Relaxed structures from a DFT study of O at the asymmetric 52.2° grain boundary (3 -4 0)/(2 -11 10) (Σ75) in fcc Ir

They can include metastable forms and reference structures, such as a clean host or a free molecule. Learned potentials proposed many of the starting structures, and made any amorphous part.

A form of the boundary (Ir241O12), relaxed in r2SCAN:
253
Lattice="9.8028 0 -0.0008 2.2622 11.3109 0.0111 2.5359 3.8594 32.6146" pbc="T T T"
Ir 8.49 0.267 0.207
Ir 9.234 4.04 0.186
Ir 9.988 7.802 0.213
Ir 6.588 4.56 0.548
Ir 5.846 0.796 0.559
Ir 7.36 8.335 0.561
Ir 3.196 1.312 0.93
Ir 3.967 5.101 0.983
Ir 4.711 8.85 0.967
Ir 0.563 1.855 1.313
Ir 1.324 5.624 1.337
Ir 2.071 9.376 1.357
Ir 7.726 2.377 1.721
Ir 8.475 6.147 1.703
Ir 9.24 9.916 1.738
Ir 5.082 2.903 2.106
Ir 5.851 6.68 2.137
Ir 6.608 10.447 2.104
Ir 2.439 3.443 2.475
Ir 3.197 7.209 2.514
Ir 3.942 10.955 2.47
Ir 9.611 3.977 2.874
Ir 10.347 7.729 2.928
Ir 11.123 11.491 2.884
Ir 6.946 4.496 3.211
Ir 6.234 0.713 3.297
Ir 7.738 8.262 3.287
Ir 3.568 1.233 3.603
Ir 5.097 8.803 3.645
Ir 4.336 5.026 3.728
Ir 0.941 1.805 3.979
Ir 1.719 5.539 4.056
Ir 2.405 9.271 4.094
Ir 8.082 2.258 4.416
Ir 8.869 6.058 4.409
Ir 9.619 9.842 4.481
Ir 5.436 2.801 4.8
Ir 6.23 6.691 4.843
Ir 6.991 10.37 4.778
Ir 2.821 3.343 5.116
Ir 4.261 10.889 5.107
Ir 3.644 7.154 5.181
Ir 11.521 11.429 5.516
Ir 9.978 3.858 5.574
Ir 10.768 7.551 5.674
Ir 7.386 4.319 5.758
Ir 8.098 8.198 5.974
Ir 8.831 11.966 5.966
Ir 3.853 1.043 6.231
Ir 4.933 5.085 6.424
Ir 5.503 8.91 6.417
Ir 1.331 1.66 6.592
Ir 2.894 9.302 6.777
Ir 8.964 5.903 7.017
Ir 8.489 2.27 7.134
Ir 2.711 6.525 7.48
O 5.709 10.741 7.549
Ir 2.938 3.911 7.622
O 4.25 2.359 7.657
O 8.825 8.936 7.718
O 8.357 11.486 7.713
Ir 6.525 6.989 7.89
O 11.232 9.422 8.148
Ir 6.895 4.339 8.215
O 10.698 12.016 8.234
Ir 10.309 7.669 8.378
Ir 10.692 4.977 8.663
Ir 4.037 10.903 8.763
Ir 1.237 2.345 8.922
Ir 4.31 8.229 8.867
Ir 4.644 5.465 9.066
Ir 5.092 2.783 9.383
Ir 7.683 11.431 9.441
Ir 7.95 8.734 9.487
Ir 8.417 6.057 9.629
Ir 8.778 3.364 9.755
Ir 11.889 9.399 10.026
Ir 11.482 12.039 9.957
Ir 2.406 6.645 10.119
Ir 2.78 3.913 10.345
Ir 5.413 12.536 10.432
Ir 5.791 9.867 10.511
Ir 6.138 7.166 10.614
Ir 6.542 4.466 10.82
Ir 6.919 1.772 10.931
Ir 9.546 10.414 11.039
Ir 9.923 7.745 11.152
Ir 10.32 5.04 11.298
Ir 10.69 2.331 11.504
Ir 3.53 10.97 11.55
Ir 3.897 8.283 11.649
Ir 4.272 5.602 11.815
Ir 4.668 2.904 11.982
Ir 7.3 11.519 12.068
Ir 7.66 8.831 12.153
Ir 8.052 6.154 12.338
Ir 8.416 3.445 12.463
Ir 11.065 12.074 12.594
Ir 11.432 9.392 12.677
Ir 11.796 6.702 12.818
Ir 2.39 4.006 13.001
Ir 5.05 12.624 13.129
Ir 5.422 9.933 13.23
Ir 5.785 7.259 13.34
Ir 6.162 4.577 13.504
Ir 6.543 1.864 13.635
Ir 9.179 10.481 13.752
Ir 9.561 7.812 13.865
Ir 9.934 5.122 13.991
Ir 10.301 2.425 14.154
Ir 3.155 11.037 14.247
Ir 3.525 8.351 14.359
Ir 3.898 5.676 14.507
Ir 4.286 2.985 14.652
Ir 6.923 11.597 14.788
Ir 7.297 8.903 14.902
Ir 7.679 6.225 15.019
Ir 8.056 3.537 15.144
Ir 10.699 12.145 15.283
Ir 11.076 9.457 15.406
Ir 11.447 6.777 15.544
Ir 2.01 4.091 15.669
Ir 4.66 12.703 15.778
Ir 5.039 10.008 15.901
Ir 5.413 7.323 16.05
Ir 5.79 4.642 16.194
Ir 6.168 1.946 16.305
Ir 8.808 10.56 16.417
Ir 9.186 7.88 16.561
Ir 9.559 5.195 16.71
Ir 9.938 2.499 16.833
Ir 12.588 11.112 16.942
Ir 3.151 8.426 17.067
Ir 3.522 5.746 17.205
Ir 3.9 3.058 17.328
Ir 6.543 11.666 17.467
Ir 6.919 8.978 17.591
Ir 7.301 6.3 17.708
Ir 7.675 3.606 17.823
Ir 10.313 12.217 17.959
Ir 10.7 9.527 18.104
Ir 11.073 6.852 18.252
Ir 11.443 4.166 18.364
Ir 4.297 12.778 18.457
Ir 4.664 10.081 18.619
Ir 5.037 7.391 18.746
Ir 5.419 4.722 18.859
Ir 8.056 13.339 18.976
Ir 8.436 10.626 19.107
Ir 8.813 7.944 19.271
Ir 9.176 5.27 19.381
Ir 9.549 2.579 19.482
Ir 12.208 11.196 19.61
Ir 2.803 8.501 19.793
Ir 3.166 5.811 19.934
Ir 3.533 3.129 20.017
Ir 6.182 11.757 20.148
Ir 6.546 9.048 20.273
Ir 7.298 3.683 20.543
Ir 6.938 6.372 20.458
Ir 9.93 12.299 20.629
Ir 10.326 9.601 20.796
Ir 10.702 6.92 20.961
Ir 11.068 4.233 21.061
Ir 3.908 12.872 21.107
Ir 4.278 10.163 21.313
Ir 4.676 7.457 21.459
Ir 5.053 4.789 21.572
Ir 7.679 13.431 21.68
Ir 8.057 10.737 21.791
Ir 8.46 8.036 21.997
Ir 8.807 5.336 22.1
Ir 9.185 2.667 22.179
Ir 11.819 11.289 22.266
Ir 12.192 8.558 22.492
Ir 2.709 5.804 22.585
Ir 3.116 3.164 22.653
Ir 5.82 11.839 22.856
Ir 6.181 9.145 22.982
Ir 6.649 6.468 23.124
Ir 6.915 3.771 23.17
Ir 9.506 12.419 23.228
Ir 9.954 9.737 23.545
Ir 10.288 6.974 23.744
Ir 13.361 12.858 23.689
Ir 10.561 4.3 23.848
Ir 3.906 10.226 23.948
Ir 4.289 7.534 24.233
O 3.901 3.186 24.377
Ir 7.703 10.864 24.396
O 3.366 5.781 24.463
Ir 8.074 8.213 24.721
O 6.241 3.717 24.898
O 5.773 6.267 24.892
Ir 11.66 11.292 24.988
O 10.349 12.844 24.954
O 8.889 4.462 25.062
Ir 11.887 8.678 25.131
Ir 6.11 12.933 25.477
Ir 5.634 9.3 25.594
Ir 11.704 5.901 25.834
Ir 13.267 13.543 26.019
Ir 9.096 6.293 26.194
Ir 9.665 10.117 26.187
Ir 10.746 14.16 26.38
Ir 5.768 3.236 26.645
Ir 6.501 7.005 26.637
Ir 3.83 7.651 26.937
Ir 7.213 10.883 26.853
Ir 4.621 11.345 27.037
Ir 3.077 3.774 27.095
Ir 10.954 8.048 27.43
Ir 10.337 4.314 27.504
Ir 11.778 11.86 27.495
Ir 7.608 4.832 27.833
Ir 8.368 8.512 27.767
Ir 9.162 12.402 27.811
Ir 4.979 5.361 28.13
Ir 5.729 9.145 28.201
Ir 6.516 12.945 28.195
Ir 12.194 5.932 28.517
Ir 12.879 9.664 28.554
Ir 13.658 13.398 28.632
Ir 10.262 10.176 28.883
Ir 9.501 6.4 28.966
Ir 11.031 13.97 29.008
Ir 6.86 6.941 29.324
Ir 8.365 14.49 29.314
Ir 7.653 10.707 29.4
Ir 3.476 3.712 29.727
Ir 4.251 7.474 29.683
Ir 4.987 11.226 29.737
Ir 10.656 4.248 30.141
Ir 11.401 7.994 30.097
Ir 12.159 11.759 30.136
Ir 7.991 4.756 30.507
Ir 8.748 8.523 30.474
Ir 9.516 12.3 30.505
Ir 5.359 5.287 30.873
Ir 6.124 9.055 30.908
Ir 6.872 12.826 30.89
Ir 12.527 5.827 31.254
Ir 13.274 9.578 31.274
Ir 14.035 13.348 31.298
Ir 9.887 6.353 31.644
Ir 10.632 10.102 31.628
Ir 11.402 13.89 31.681
Ir 7.238 6.868 32.05
Ir 8.011 10.643 32.063
Ir 8.752 14.406 32.052
Ir 4.611 7.401 32.398
Ir 5.365 11.163 32.425
Ir 6.108 14.935 32.404

A form of the boundary (Ir243O12), relaxed in r2SCAN:
255
Lattice="9.8028 0 -0.0079 2.2622 11.3109 -0.0007 2.4836 4.0618 32.7559" pbc="T T T"
Ir 8.488 0.262 0.196
Ir 9.238 4.034 0.188
Ir 9.991 7.807 0.212
Ir 5.846 0.793 0.566
Ir 6.59 4.554 0.559
Ir 7.364 8.335 0.593
Ir 3.201 1.32 0.948
Ir 4.702 8.854 0.948
Ir 3.96 5.1 0.958
Ir 0.571 1.853 1.321
Ir 1.313 5.62 1.344
Ir 2.068 9.377 1.364
Ir 7.727 2.368 1.732
Ir 8.484 6.141 1.71
Ir 9.243 9.925 1.753
Ir 5.088 2.9 2.087
Ir 5.846 6.681 2.112
Ir 6.588 10.445 2.091
Ir 2.453 3.456 2.466
Ir 3.208 7.213 2.511
Ir 3.943 10.961 2.484
Ir 9.624 3.97 2.871
Ir 10.369 7.738 2.93
Ir 11.114 11.51 2.892
Ir 6.96 4.501 3.227
Ir 6.225 0.699 3.305
Ir 7.726 8.269 3.279
Ir 3.586 1.234 3.636
Ir 5.068 8.785 3.647
Ir 4.326 5.025 3.671
Ir 0.963 1.808 3.988
Ir 1.728 5.548 4.052
Ir 2.416 9.291 4.1
Ir 8.115 2.276 4.401
Ir 8.887 6.081 4.441
Ir 9.544 9.781 4.442
Ir 5.432 2.792 4.702
Ir 6.211 6.617 4.778
Ir 6.911 10.348 4.764
Ir 2.849 3.378 5.149
Ir 3.618 7.094 5.176
Ir 4.322 10.873 5.185
Ir 10.015 3.898 5.55
Ir 11.67 11.526 5.56
Ir 10.754 7.543 5.719
Ir 7.39 4.307 5.807
Ir 8.042 8.155 5.932
O 9.91 10.859 6.097
Ir 3.92 1.129 6.3
Ir 5.404 8.712 6.33
Ir 4.95 5.08 6.489
Ir 1.424 1.71 6.616
Ir 2.921 9.315 6.82
Ir 5.983 2.513 7.123
Ir 8.949 5.941 7.064
Ir 8.643 2.412 7.19
Ir 2.737 6.579 7.527
O 8.154 9.305 7.567
Ir 3.025 3.764 7.697
O 8.131 11.938 7.671
Ir 6.483 7.049 7.974
Ir 9.523 10.632 7.993
O 5.841 11.317 7.982
O 11.085 9.404 8.204
Ir 6.927 4.507 8.334
O 10.723 12.113 8.312
Ir 10.316 7.563 8.531
Ir 10.733 4.996 8.684
Ir 4.004 11.02 8.836
Ir 4.31 8.346 8.901
Ir 1.173 2.401 8.984
Ir 4.602 5.553 9.136
Ir 4.961 2.931 9.438
Ir 7.974 8.772 9.495
Ir 7.398 11.587 9.487
Ir 8.456 6.124 9.692
Ir 8.755 3.446 9.872
Ir 11.901 9.482 10.105
Ir 11.49 12.117 10.097
Ir 2.407 6.705 10.2
Ir 2.743 3.997 10.397
Ir 3.06 1.354 10.562
Ir 5.713 9.943 10.61
Ir 6.124 7.254 10.673
Ir 6.521 4.56 10.921
Ir 6.854 1.864 10.977
Ir 9.501 10.522 10.969
Ir 9.892 7.846 11.216
Ir 10.301 5.129 11.384
Ir 10.638 2.444 11.595
Ir 3.866 8.356 11.727
Ir 3.49 11.053 11.673
Ir 4.234 5.693 11.873
Ir 4.632 2.985 12.067
Ir 7.264 11.597 12.129
Ir 7.631 8.922 12.198
Ir 8.006 6.233 12.404
Ir 8.37 3.539 12.553
Ir 11.015 12.16 12.678
Ir 11.386 9.472 12.753
Ir 11.757 6.784 12.903
Ir 2.355 4.1 13.074
Ir 5.008 12.712 13.213
Ir 5.39 10.011 13.308
Ir 5.752 7.342 13.409
Ir 6.124 4.66 13.589
Ir 6.497 1.951 13.705
Ir 9.141 10.568 13.792
Ir 9.521 7.895 13.932
Ir 9.892 5.207 14.065
Ir 10.267 2.51 14.227
Ir 3.113 11.122 14.33
Ir 3.485 8.438 14.432
Ir 3.869 5.765 14.58
Ir 4.245 3.078 14.737
Ir 6.887 11.681 14.852
Ir 7.265 8.986 14.969
Ir 7.643 6.316 15.099
Ir 8.018 3.623 15.227
Ir 10.658 12.232 15.356
Ir 11.036 9.545 15.474
Ir 11.407 6.864 15.613
Ir 1.977 4.178 15.742
Ir 4.627 12.79 15.858
Ir 5.001 10.097 15.975
Ir 5.372 7.41 16.119
Ir 5.751 4.733 16.277
Ir 6.13 2.033 16.379
Ir 8.771 10.643 16.48
Ir 9.15 7.965 16.639
Ir 9.521 5.279 16.783
Ir 9.896 2.586 16.899
Ir 12.546 11.198 17.015
Ir 3.116 8.512 17.144
Ir 3.487 5.831 17.284
Ir 3.864 3.144 17.402
Ir 6.504 11.753 17.53
Ir 6.879 9.06 17.658
Ir 7.257 6.39 17.788
Ir 7.636 3.695 17.905
Ir 10.277 12.298 18.02
Ir 10.653 9.611 18.177
Ir 11.037 6.938 18.326
Ir 11.41 4.254 18.428
Ir 4.255 12.866 18.53
Ir 4.631 10.169 18.692
Ir 5.001 7.481 18.826
Ir 5.382 4.808 18.965
Ir 8.025 13.425 19.052
Ir 8.398 10.716 19.169
Ir 8.77 8.034 19.349
Ir 9.132 5.365 19.45
Ir 9.515 2.664 19.544
Ir 12.167 11.276 19.683
Ir 2.765 8.592 19.854
Ir 3.136 5.904 20.005
Ir 3.508 3.216 20.079
Ir 6.153 11.837 20.204
Ir 6.516 9.143 20.353
Ir 7.258 3.779 20.628
Ir 6.891 6.454 20.559
Ir 9.89 12.391 20.691
Ir 10.288 9.683 20.885
Ir 10.656 7.02 21.03
Ir 11.032 4.323 21.085
Ir 3.884 12.932 21.162
Ir 4.222 10.247 21.374
Ir 4.631 7.53 21.541
Ir 5.022 4.854 21.788
Ir 8.002 10.815 21.836
Ir 7.668 13.512 21.78
Ir 8.809 5.433 22.148
Ir 8.398 8.122 22.084
Ir 11.462 14.022 22.195
Ir 11.78 11.379 22.36
Ir 12.116 8.671 22.558
Ir 3.033 3.259 22.66
Ir 2.621 5.894 22.653
Ir 5.768 11.93 22.885
Ir 6.067 9.252 23.065
Ir 7.124 3.789 23.271
Ir 6.548 6.604 23.262
Ir 9.561 12.445 23.319
Ir 9.92 9.823 23.621
Ir 13.349 12.975 23.774
Ir 10.518 4.355 23.922
Ir 10.212 7.03 23.856
Ir 3.789 10.38 24.073
Ir 4.206 7.813 24.227
O 3.8 3.263 24.446
Ir 7.595 10.869 24.424
O 3.437 5.972 24.554
O 8.681 4.059 24.776
Ir 5 4.744 24.764
Ir 8.04 8.327 24.783
O 6.392 3.438 25.086
Ir 11.498 11.612 25.061
O 6.368 6.071 25.191
Ir 11.785 8.797 25.231
Ir 8.54 12.863 25.634
Ir 5.88 12.964 25.568
Ir 5.573 9.435 25.694
Ir 11.601 6.061 25.937
Ir 13.098 13.666 26.141
Ir 9.572 10.296 26.269
Ir 9.118 6.664 26.427
Ir 10.603 14.247 26.458
O 4.612 4.517 26.661
Ir 6.48 7.221 26.825
Ir 3.768 7.833 27.038
Ir 7.133 11.069 26.95
Ir 2.853 3.85 27.198
Ir 4.507 11.478 27.207
Ir 10.2 4.503 27.572
Ir 10.904 8.282 27.581
Ir 11.673 11.998 27.609
Ir 7.611 5.028 27.993
Ir 8.311 8.759 27.98
Ir 9.091 12.584 28.056
Ir 4.978 5.595 28.316
Ir 5.635 9.295 28.317
Ir 6.407 13.1 28.357
Ir 12.106 6.085 28.657
Ir 12.794 9.827 28.706
Ir 13.559 13.568 28.769
Ir 9.454 6.591 29.11
Ir 10.196 10.351 29.087
Ir 10.936 14.142 29.121
Ir 6.796 7.107 29.479
Ir 7.562 10.875 29.53
Ir 8.297 14.677 29.452
Ir 4.153 7.638 29.828
Ir 3.408 3.866 29.866
Ir 4.898 11.406 29.886
Ir 11.314 8.163 30.247
Ir 10.579 4.415 30.274
Ir 12.069 11.92 30.291
Ir 8.676 8.695 30.646
Ir 7.934 4.931 30.666
Ir 9.434 12.476 30.671
Ir 5.279 5.451 31.005
Ir 6.038 9.235 31.048
Ir 6.795 13.008 31.025
Ir 12.454 5.999 31.393
Ir 13.209 9.756 31.413
Ir 13.952 13.523 31.437
Ir 9.82 6.522 31.81
Ir 10.562 10.276 31.799
Ir 11.321 14.056 31.809
Ir 7.159 7.041 32.165
Ir 7.933 10.822 32.199
Ir 8.676 14.583 32.192
Ir 4.531 7.569 32.545
Ir 5.284 11.342 32.569
Ir 6.035 15.114 32.561

A form of the boundary (Ir243O12), relaxed in r2SCAN:
255
Lattice="9.8028 0 -0.0049 2.2622 11.3109 0.0025 2.3202 4.1703 32.7687" pbc="T T T"
Ir 8.486 0.266 0.19
Ir 9.238 4.029 0.189
Ir 9.99 7.811 0.205
Ir 5.843 0.787 0.579
Ir 6.591 4.553 0.56
Ir 7.361 8.341 0.584
Ir 4.705 8.858 0.946
Ir 3.206 1.316 0.966
Ir 3.961 5.099 0.959
Ir 0.57 1.857 1.327
Ir 1.309 5.611 1.335
Ir 2.074 9.384 1.363
Ir 7.723 2.369 1.738
Ir 8.477 6.142 1.711
Ir 9.245 9.925 1.742
Ir 5.091 2.901 2.102
Ir 5.843 6.678 2.109
Ir 6.588 10.452 2.111
Ir 2.452 3.462 2.473
Ir 3.199 7.202 2.497
Ir 3.948 10.97 2.493
Ir 9.618 3.978 2.879
Ir 10.374 7.73 2.906
Ir 11.117 11.511 2.888
Ir 6.953 4.5 3.241
Ir 6.225 0.714 3.292
Ir 7.74 8.24 3.257
Ir 5.073 8.788 3.644
Ir 3.589 1.247 3.666
Ir 4.321 5.033 3.675
Ir 0.961 1.817 3.997
Ir 1.714 5.568 4.043
Ir 2.431 9.294 4.089
Ir 8.108 2.28 4.407
Ir 8.878 6.072 4.434
Ir 9.57 9.763 4.385
Ir 5.424 2.8 4.748
Ir 6.955 10.254 4.715
Ir 6.22 6.624 4.79
Ir 2.83 3.412 5.154
Ir 3.613 7.112 5.167
Ir 4.331 10.892 5.196
Ir 9.992 3.909 5.562
Ir 11.67 11.529 5.558
Ir 10.756 7.552 5.697
Ir 7.372 4.31 5.833
Ir 8.066 8.153 5.997
O 9.965 10.756 6.036
Ir 5.393 8.711 6.316
Ir 3.843 1.325 6.442
O 7.368 11.129 6.392
Ir 4.864 5.096 6.47
Ir 1.354 1.733 6.622
Ir 2.909 9.314 6.815
Ir 8.916 5.949 7.065
Ir 8.631 2.369 7.207
Ir 6.01 2.515 7.18
Ir 2.678 6.609 7.528
Ir 8.879 11.439 7.546
Ir 2.958 3.785 7.712
O 8.725 9.166 7.756
Ir 6.462 7.181 8.016
O 5.809 11.51 8.13
O 11.226 9.487 8.173
Ir 6.84 4.616 8.326
O 10.574 12.026 8.302
Ir 10.251 7.776 8.413
Ir 10.657 5.082 8.719
Ir 4.251 8.38 8.94
Ir 3.953 11.086 8.899
Ir 1.064 2.467 8.981
Ir 4.533 5.621 9.138
Ir 4.91 2.962 9.412
Ir 7.398 11.578 9.534
Ir 7.842 8.898 9.575
Ir 8.406 6.212 9.675
Ir 8.661 3.503 9.852
Ir 11.817 9.542 10.082
Ir 11.354 12.148 10.089
Ir 2.312 6.789 10.178
Ir 2.67 4.052 10.388
Ir 3.008 1.423 10.575
Ir 5.645 9.984 10.631
Ir 6.048 7.296 10.696
Ir 6.443 4.61 10.916
Ir 6.782 1.906 10.977
Ir 9.395 10.567 11.079
Ir 9.821 7.906 11.231
Ir 10.228 5.19 11.377
Ir 10.554 2.491 11.587
Ir 3.777 8.412 11.738
Ir 3.407 11.114 11.658
Ir 4.155 5.743 11.884
Ir 4.561 3.045 12.062
Ir 7.548 8.974 12.23
Ir 7.176 11.662 12.176
Ir 7.934 6.289 12.399
Ir 8.297 3.594 12.545
Ir 10.94 12.221 12.688
Ir 11.326 9.532 12.756
Ir 11.679 6.843 12.897
Ir 2.277 4.156 13.075
Ir 4.926 12.776 13.213
Ir 5.301 10.07 13.321
Ir 5.671 7.395 13.423
Ir 6.05 4.723 13.586
Ir 6.426 2.013 13.711
Ir 9.067 10.623 13.816
Ir 9.45 7.955 13.939
Ir 9.818 5.264 14.066
Ir 10.186 2.573 14.23
Ir 3.036 11.183 14.333
Ir 3.411 8.494 14.442
Ir 3.786 5.819 14.585
Ir 4.172 3.135 14.734
Ir 6.807 11.744 14.86
Ir 7.183 9.043 14.982
Ir 7.567 6.371 15.098
Ir 7.939 3.685 15.227
Ir 10.581 12.29 15.363
Ir 10.963 9.604 15.489
Ir 11.33 6.921 15.616
Ir 1.898 4.235 15.745
Ir 4.548 12.851 15.862
Ir 4.924 10.156 15.984
Ir 5.293 7.468 16.132
Ir 5.676 4.789 16.283
Ir 6.053 2.09 16.384
Ir 8.693 10.702 16.486
Ir 9.075 8.023 16.636
Ir 9.445 5.336 16.785
Ir 9.821 2.641 16.907
Ir 12.471 11.257 17.023
Ir 3.039 8.571 17.153
Ir 3.406 5.888 17.28
Ir 3.788 3.202 17.406
Ir 6.429 11.807 17.541
Ir 6.802 9.12 17.671
Ir 7.186 6.448 17.786
Ir 7.562 3.748 17.909
Ir 10.196 12.357 18.034
Ir 10.583 9.673 18.183
Ir 10.958 6.998 18.326
Ir 11.333 4.308 18.436
Ir 4.183 12.919 18.538
Ir 4.551 10.228 18.703
Ir 4.919 7.536 18.829
Ir 5.302 4.869 18.953
Ir 7.942 13.479 19.058
Ir 8.319 10.768 19.182
Ir 8.698 8.096 19.346
Ir 9.067 5.422 19.448
Ir 9.442 2.716 19.555
Ir 12.092 11.335 19.694
Ir 2.69 8.649 19.872
Ir 3.043 5.959 20.013
Ir 3.429 3.271 20.081
Ir 6.071 11.897 20.223
Ir 6.435 9.202 20.369
Ir 6.82 6.518 20.538
Ir 7.193 3.829 20.592
Ir 9.808 12.447 20.707
Ir 10.214 9.749 20.885
Ir 10.591 7.08 21.031
Ir 10.962 4.377 21.111
Ir 3.815 13 21.181
Ir 4.141 10.301 21.392
Ir 4.548 7.585 21.538
Ir 4.973 4.924 21.69
Ir 7.587 13.585 21.791
Ir 7.925 10.881 21.852
Ir 8.724 5.508 22.138
Ir 8.321 8.195 22.072
Ir 11.361 14.069 22.193
Ir 11.698 11.439 22.38
Ir 12.057 8.702 22.59
Ir 3.014 3.344 22.679
Ir 2.552 5.949 22.687
Ir 5.707 11.988 22.916
Ir 5.963 9.279 23.094
Ir 6.97 3.914 23.234
Ir 6.527 6.594 23.194
Ir 9.459 12.53 23.356
Ir 9.836 9.871 23.631
Ir 10.118 7.112 23.828
Ir 13.305 13.025 23.788
Ir 10.415 4.405 23.869
Ir 3.711 10.41 24.049
Ir 4.117 7.716 24.355
Ir 7.529 10.876 24.443
O 3.795 3.466 24.467
O 8.56 3.981 24.639
O 3.143 6.005 24.595
Ir 7.906 8.311 24.753
O 5.644 6.326 25.012
Ir 11.411 11.707 25.057
Ir 5.49 4.053 25.223
Ir 11.691 8.883 25.241
Ir 8.358 12.977 25.589
Ir 5.738 13.122 25.562
Ir 5.453 9.543 25.703
Ir 11.46 6.178 25.954
Ir 13.014 13.759 26.146
Ir 9.505 10.395 26.298
Ir 10.525 14.167 26.327
O 7.001 4.363 26.376
Ir 8.976 6.781 26.452
O 4.403 4.736 26.733
Ir 6.302 7.339 26.771
Ir 6.997 11.182 26.936
Ir 3.613 7.94 27.071
Ir 2.699 3.962 27.21
Ir 4.377 11.583 27.207
Ir 10.038 4.6 27.572
Ir 10.756 8.379 27.601
Ir 11.539 12.079 27.615
Ir 8.149 8.868 27.978
Ir 8.944 12.692 28.021
Ir 7.414 5.238 28.054
Ir 5.491 9.42 28.334
Ir 4.799 5.728 28.383
Ir 6.261 13.211 28.361
Ir 11.937 6.197 28.679
Ir 12.655 9.923 28.726
Ir 13.408 13.675 28.771
Ir 9.296 6.703 29.124
Ir 10.048 10.459 29.093
Ir 10.78 14.244 29.103
Ir 6.629 7.252 29.511
Ir 7.416 10.991 29.528
Ir 8.144 14.777 29.476
Ir 3.252 3.981 29.881
Ir 3.995 7.762 29.863
Ir 4.751 11.513 29.89
Ir 10.421 4.522 30.275
Ir 11.17 8.29 30.272
Ir 11.917 12.03 30.296
Ir 7.781 5.039 30.658
Ir 8.525 8.814 30.659
Ir 9.278 12.59 30.667
Ir 5.124 5.567 31.027
Ir 6.645 13.123 31.03
Ir 5.891 9.35 31.057
Ir 12.295 6.107 31.406
Ir 13.06 9.881 31.433
Ir 13.799 13.635 31.441
Ir 9.664 6.634 31.822
Ir 10.408 10.393 31.81
Ir 11.163 14.175 31.803
Ir 7.007 7.151 32.185
Ir 7.778 10.938 32.209
Ir 8.526 14.705 32.189
Ir 4.379 7.681 32.564
Ir 5.131 11.463 32.58
Ir 5.883 15.226 32.579
